Relaxed surfaces of Ge3N4 (P31c)

Miller indices refer to the conventional cell with roughly a = 8.2 Å, c = 5.9 Å. A slab's termination, or an adsorbate's site, needn't be the most stable one. Unless it was free, the lattice is the bulk crystal's, which may come from another functional.

A (11-20) slab (36 Ge and 48 N atoms), relaxed in r2SCAN with the first 36 atoms held:
84
Lattice="5.9349 0 0 0 14.2179 0 0 0 26.213" pbc="T T F"
Ge 1.21 1.801 10.719
Ge 4.178 12.417 10.719
N 1.206 0 11.054
N 4.173 0 11.054
N 3.313 4.739 11.054
N 0.345 9.479 11.054
Ge 2.964 6.523 11.3
Ge 5.931 7.695 11.3
N 1.349 6.794 12.155
N 4.317 7.424 12.155
N 1.349 2.758 12.283
N 4.317 11.459 12.283
Ge 2.964 3.635 12.476
Ge 5.931 10.583 12.476
Ge 4.178 0.61 12.782
N 4.317 2.443 12.829
N 1.349 11.775 12.829
Ge 1.21 13.608 12.782
Ge 5.931 3.049 13.491
Ge 2.964 11.169 13.491
N 5.685 0.03 13.665
N 2.718 14.188 13.665
N 2.718 4.863 13.828
Ge 1.21 5.918 13.767
Ge 4.178 8.3 13.767
N 5.685 9.355 13.828
N 5.685 4.833 13.879
N 2.718 9.384 13.879
Ge 4.178 5.308 14.824
Ge 1.21 8.91 14.824
N 0.345 2.37 15.159
N 1.206 7.109 15.159
N 4.173 7.109 15.159
N 3.313 11.848 15.159
Ge 5.931 0.586 15.405
Ge 2.964 13.632 15.405
N 0.477 2.446 6.769
N 3.444 11.772 6.769
Ge 0.234 0.949 7.647
Ge 3.201 13.269 7.647
N 4.419 0.317 8.075
Ge 5.84 3.538 8.081
Ge 2.872 10.68 8.081
N 1.452 13.901 8.075
N 4.38 4.55 8.163
N 1.412 9.668 8.163
N 1.381 4.645 8.662
N 4.348 9.573 8.662
Ge 1.112 6.348 8.883
Ge 4.079 7.87 8.883
Ge 3.115 4.067 9.298
Ge 0.148 10.151 9.298
N 5.791 2.098 9.517
N 2.824 12.12 9.517
N 2.609 7.143 9.578
N 5.577 7.074 9.578
Ge 4.168 1.196 9.668
Ge 1.201 13.022 9.668
N 2.754 2.31 9.825
N 5.722 11.907 9.825
N 4.24 0.466 16.232
N 1.273 13.751 16.232
N 4.318 4.365 16.361
N 1.35 9.853 16.361
Ge 5.896 3.483 16.578
Ge 2.929 10.735 16.578
N 1.187 4.764 16.994
Ge 1.223 6.635 16.965
Ge 4.191 7.583 16.965
N 4.154 9.454 16.994
Ge 2.933 4.513 17.516
Ge 5.9 9.705 17.516
N 2.919 6.49 17.757
N 5.887 7.728 17.757
Ge 4.225 1.096 18.025
N 5.796 2.281 17.993
N 2.829 11.937 17.993
Ge 1.258 13.122 18.025
N 2.999 2.802 18.302
N 0.031 11.416 18.302
Ge 1.506 1.826 18.531
Ge 4.474 12.392 18.531
N 2.307 0.278 18.836
N 5.275 13.939 18.836

A (0001) slab (36 Ge and 48 N atoms), relaxed in r2SCAN with the first 41 atoms held:
84
Lattice="8.2087 0 0 -4.1043 7.1089 0 0 0 30.3362" pbc="T T F"
N 0 0 11.373
Ge 1.727 0.61 11.377
Ge 6.817 1.191 11.377
Ge 3.769 5.308 11.377
N 5.205 0.315 11.516
N 1.774 2.443 11.516
N 5.333 4.351 11.516
N 2.61 0.03 12.885
N 6.878 2.246 12.885
N 2.825 4.833 12.885
Ge 4.35 0.586 13.131
Ge 2.437 3.049 13.131
Ge 5.526 3.474 13.131
N 4.104 2.37 13.48
N 0 0 14.34
Ge -0.335 1.801 14.345
Ge 2.712 5.918 14.345
Ge -2.377 6.499 14.345
N 1.229 2.758 14.484
N -2.33 4.666 14.484
N 1.101 6.794 14.484
N -1.28 2.276 15.852
N 2.773 4.863 15.852
N -1.494 7.079 15.852
Ge 1.422 3.635 16.098
Ge -1.668 4.06 16.098
Ge 0.246 6.523 16.098
N 0 4.739 16.447
N 0 0 17.308
Ge 1.727 0.61 17.312
Ge 6.817 1.191 17.312
Ge 3.769 5.308 17.312
N 5.205 0.315 17.451
N 1.774 2.443 17.451
N 5.333 4.351 17.451
N 2.61 0.03 18.82
N 6.878 2.246 18.82
N 2.825 4.833 18.82
Ge 4.35 0.586 19.066
Ge 2.437 3.049 19.066
Ge 5.526 3.474 19.066
N -1.266 2.203 6.875
N 2.829 4.911 6.875
N -1.563 7.104 6.875
N 4.104 2.37 7.148
Ge 4.09 0.562 7.39
Ge 2.546 3.286 7.39
Ge 5.677 3.261 7.39
Ge -0.3 1.795 8.336
Ge 2.699 5.952 8.336
Ge -2.4 6.471 8.336
N 0 0 8.37
N 1.327 2.676 8.587
N -2.45 4.622 8.587
N 1.123 6.92 8.587
N -1.243 2.271 9.911
N 2.759 4.897 9.911
N -1.517 7.05 9.911
Ge 1.433 3.646 10.177
Ge -1.663 4.045 10.177
Ge 0.23 6.527 10.177
N 0 4.739 10.487
N 4.104 2.37 19.416
N 0 0 20.319
Ge -0.298 1.827 20.264
Ge 2.671 5.937 20.264
Ge -2.373 6.454 20.264
N 1.249 2.788 20.427
N -2.314 4.633 20.427
N 1.065 6.797 20.427
N -1.263 2.227 21.805
N 2.807 4.902 21.805
N -1.544 7.089 21.805
Ge 1.455 3.653 22.103
Ge -1.668 4.022 22.103
Ge 0.213 6.543 22.103
N 0 4.739 22.319
Ge 1.558 0.911 22.985
Ge 6.641 0.894 22.985
Ge 4.114 5.304 22.985
N 0 0 23.414
N 5.172 0.168 23.497
N 1.664 2.546 23.497
N 5.477 4.395 23.497

A (10-12) slab (72 Ge and 96 N atoms), relaxed in r2SCAN with the first 61 atoms held:
168
Lattice="8.2087 0 0 0 15.4068 0 0 0 30.3205" pbc="T T F"
N 5.879 5.968 12.094
N 1.229 13.381 12.215
N 2.61 1.074 12.404
Ge 4.35 1.682 12.417
N 6.715 8.723 12.427
N 1.229 4.208 12.828
Ge 0.246 8.304 12.868
N 5.879 11.621 12.95
Ge 7.874 3.271 13.069
N 2.773 6.678 13.281
Ge 2.712 10.412 13.304
N 6.929 14.354 13.292
Ge 5.832 9.876 13.528
N 0 1.608 13.758
Ge 6.541 6.032 13.817
N 4.104 9.311 13.758
N 1.101 9.657 13.77
N 0 6.793 13.877
Ge 1.727 1.046 13.998
N 5.205 1.372 14.012
Ge 1.422 5.639 13.981
Ge 1.422 13.194 14.043
Ge 6.817 0.511 14.222
Ge 6.541 12.801 14.207
N 6.929 4.29 14.277
N 2.773 11.966 14.289
Ge 3.769 7.651 14.457
N 0 12.309 14.79
N 1.774 14.815 14.832
N 5.333 6.821 14.954
N 6.715 9.921 15.143
N 2.61 2.163 15.165
Ge 0.246 10.529 15.155
Ge 4.35 1.744 15.607
N 5.333 13.055 15.567
N 1.774 5.061 15.688
Ge 3.769 12.118 15.808
N 6.878 0.117 16.019
Ge 6.817 3.851 16.043
N 2.825 7.794 16.031
Ge 1.727 3.316 16.266
N 0 2.751 16.497
N 5.205 3.097 16.508
N 4.104 10.454 16.497
N 4.104 0.232 16.616
Ge 2.437 14.878 16.555
Ge 5.832 9.893 16.736
Ge 5.526 14.485 16.719
Ge 5.526 6.634 16.781
N 1.101 10.219 16.751
Ge 2.437 6.241 16.945
N 6.878 5.406 17.027
Ge 2.712 9.357 16.96
N 2.825 13.136 17.016
Ge 7.874 1.09 17.195
N 4.104 5.749 17.529
N 5.879 8.255 17.571
N 1.229 0.26 17.692
N 2.61 3.36 17.881
Ge 4.35 3.969 17.894
N 6.715 11.009 17.904
N 6.98 5.788 7.365
N 5.902 9.08 7.443
N 1.284 1.778 7.48
N 2.339 4.691 7.741
Ge 7.966 1.08 7.904
Ge 0.643 5.722 7.957
Ge 6.022 7.382 7.996
N 7.465 11.827 7.988
N 8.195 14.65 8.04
N 4.166 6.931 8.097
Ge 2.865 8.171 8.191
N 1.216 7.416 8.364
N 5.316 14.377 8.439
Ge 1.501 3.221 8.532
Ge 6.662 4.177 8.487
Ge 6.491 10.303 8.602
N 6.673 2.119 8.665
N 2.652 9.861 8.744
Ge 6.825 13.457 8.665
Ge 1.597 14.256 8.724
Ge 0.871 11.14 8.814
Ge 3.621 5.348 8.891
N 0.133 4.376 9.09
N 1.814 12.597 9.383
N 5.162 4.488 9.467
N 8.066 9.899 9.579
N 6.793 7.374 9.729
N 2.684 15.275 9.682
Ge 0.231 8.159 9.77
N 5.31 10.821 9.983
Ge 4.498 14.797 9.987
N 2.083 2.728 10.202
Ge 3.746 9.942 10.268
Ge 6.741 1.63 10.492
N 7.011 13.165 10.54
N 2.847 5.535 10.575
Ge 1.788 1.05 10.786
N 0.007 0.493 10.867
N 4.095 8.207 10.901
N 5.192 0.812 11.003
Ge 2.534 12.655 11.144
Ge 5.83 7.606 11.242
Ge 5.61 12.186 11.204
N 4.194 13.383 11.166
Ge 5.469 4.357 11.326
N 1.141 7.923 11.318
N 6.856 3.137 11.54
Ge 2.468 3.976 11.49
Ge 2.748 7.088 11.498
N 2.8 10.877 11.535
Ge 7.873 14.241 11.7
N 4.107 3.495 12.173
N 1.205 6.499 18.279
Ge 0.245 10.604 18.342
N 5.917 13.899 18.398
Ge 7.86 5.542 18.569
N 6.915 1.234 18.759
N 2.792 8.956 18.757
Ge 2.705 12.699 18.795
Ge 5.83 12.174 18.984
N 1.088 11.949 19.248
N 8.193 3.869 19.282
Ge 6.537 8.294 19.308
N 8.197 9.093 19.347
N 4.103 11.594 19.297
Ge 1.398 7.941 19.41
Ge 1.485 0.076 19.53
Ge 1.735 3.318 19.499
N 5.178 3.665 19.493
Ge 6.626 15.058 19.647
Ge 6.773 2.779 19.712
N 6.935 6.555 19.788
N 2.838 14.25 19.802
Ge 3.822 9.883 19.947
N 1.824 1.681 20.35
N 0.059 14.583 20.252
N 5.379 9.094 20.479
N 2.568 4.554 20.607
N 6.682 12.275 20.628
Ge 0.26 12.808 20.702
Ge 4.304 4.13 21.045
N 5.441 15.24 20.998
N 1.751 7.352 21.1
Ge 3.819 14.396 21.362
N 6.722 2.368 21.544
N 2.792 10.03 21.535
Ge 6.874 6.237 21.623
Ge 1.676 5.617 21.828
Ge 5.123 1.318 21.989
N 5.22 5.418 21.992
N 4.019 2.722 22.134
N 8.169 4.996 22.076
Ge 2.567 11.728 22.117
Ge 5.692 11.815 22.064
N 4.105 12.719 22.13
Ge 2.402 1.741 22.182
Ge 2.617 8.341 22.344
N 1.127 12.66 22.264
Ge 8.087 3.207 22.382
Ge 5.867 8.972 22.366
N 3.462 0.278 22.595
N 7.033 7.668 22.651
Ge 4.244 6.38 23.134
N 4.28 8.184 23.088
N 1.209 2.53 23.244
N 5.93 10.559 23.195
N 2.496 6.197 23.349
